Trigonal Rb2K2HgP2 from first principles

Rb2K2HgP2 was built from Rb2K2CdP2 (R-3m; itself a constructed crystal) by replacing Cd by Hg.

Method
The geometry is from PBEsol (VASP, 450 eV cutoff) under symmetry constraints. Single-point runs followed with the hybrid HSE06 (Quantum ESPRESSO). Values from the machine-learned potential PET-OMat-S follow a separate relaxation.

Computing times, on virtual CPUs of a shared Intel Xeon server
Method | k-points | One run
PBEsol (VASP) | 5×5×5 | not given
r2SCAN (VASP) | 5×5×5 | not given
M06-2X (VASP) | 3×3×3 | not given
HSE06 (Quantum ESPRESSO) | 3×3×3 | 12 min on 12 CPUs
PET-OMat-S | n/a | under 1 s on 1 CPU
One run is the wall time to compute the 7-atom cell from scratch, at fixed geometry with those k-points, plus any analysis of its bands, orbitals and charges, which differs between methods.

Spin-orbit coupling is left out of the properties listed below, though the crystal holds Hg. The formation energy's elemental references include orthorhombic P.

Properties
Band gap (eV): PBEsol gives 0.86, HSE06 gives 1.51
Formation energy (eV/atom): PBEsol gives −0.352, PET-OMat-S gives −0.357
Volume per atom (Å³): PBEsol gives 36.90, PET-OMat-S gives 38.91
Bulk modulus (GPa): PBEsol gives 17, PET-OMat-S gives 15
Harmonic-mean electron mass (m_e): PBEsol gives 0.281
Harmonic-mean hole mass (m_e): PBEsol gives 1.88

In PBEsol the gap is indirect; the valence edge is mainly P p. M06-2X typically makes a semiconductor's gap 2.3 eV too wide. The hybrid M06-2X in the program VASP disagrees on the band gap, giving 2.86 eV.

Stability
At 0 K, PBEsol finds no imaginary vibration at the zone centre.

Structure
The crystal is trigonal (R-3m). Its primitive cell in POSCAR format:
Rb2K2HgP2
1.0
-5.7857 0 0
2.8928 -5.0106 0
2.8928 1.6702 8.9091
P K Rb Hg
2 2 2 1
Direct
0.1791 0.0895 0.2686
0.8209 0.9105 0.7314
0.4151 0.2076 0.6227
0.5849 0.7924 0.3773
0.7796 0.3898 0.1694
0.2204 0.6102 0.8306
0 0 0